Computed properties of Rb5PH2 (P4/mmm)

Rb5PH2 was derived from Na5PH2 (P4/mmm; itself a randomly generated crystal) by replacing Na by Rb.

Structure relaxed by PBE+D3(BJ) in the program Quantum ESPRESSO. Also run on that structure: the hybrid HSE06@PBE (GPAW). Relaxed separately: the machine-learned potential PET-OMat-S+D3(BJ).

Computing times, on virtual CPUs of a shared server
Method | k-points | One run
PBE+D3(BJ) (Quantum ESPRESSO) | 5×5×3 | 2 min on 2 CPUs
r2SCAN+D3(BJ) (VASP) | 5×5×3 | not given
HSE06@PBE (GPAW) | 3×3×2 | not given
PET-OMat-S+D3(BJ) | n/a | under 1 s on 1 CPU
One run is the wall time to compute the 8-atom cell from scratch, at fixed geometry with those k-points, plus any analysis of its bands, orbitals and charges, which differs between methods.

A machine-learned potential finds that this structure, once disturbed, distorts and gains at least 61 meV per atom. The formation energy's elemental references include orthorhombic P.

Property | PBE+D3(BJ) | HSE06@PBE | PET-OMat-S+D3(BJ)
Band gap (eV) | 0.43 | 1.00 | n/a
Formation energy (eV/atom) | −0.127 | n/a | −0.126
Volume per atom (Å³) | 36.60 | n/a | 37.20
Highest TO phonon at Γ (cm⁻¹) | 645 | n/a | 652

In PBE+D3(BJ) the gap is nearly direct; the valence edge is mainly P p.

At 0 K, PBE+D3(BJ) finds no imaginary vibration at the zone centre, though PET-OMat-S+D3(BJ) finds almost no stiffness against one strain.

data_Rb5PH2
_symmetry_space_group_name_H-M 'P4/mmm'
_symmetry_Int_Tables_number 123
_cell_length_a 5.58
_cell_length_b 5.58
_cell_length_c 9.405
_cell_angle_alpha 90
_cell_angle_beta 90
_cell_angle_gamma 90
loop_
_atom_site_label
_atom_site_fract_x
_atom_site_fract_y
_atom_site_fract_z
H1 0.5 0.5 0.2037
Rb1 0 0.5 0.2568
Rb2 0.5 0.5 0.5
P1 0 0 0.5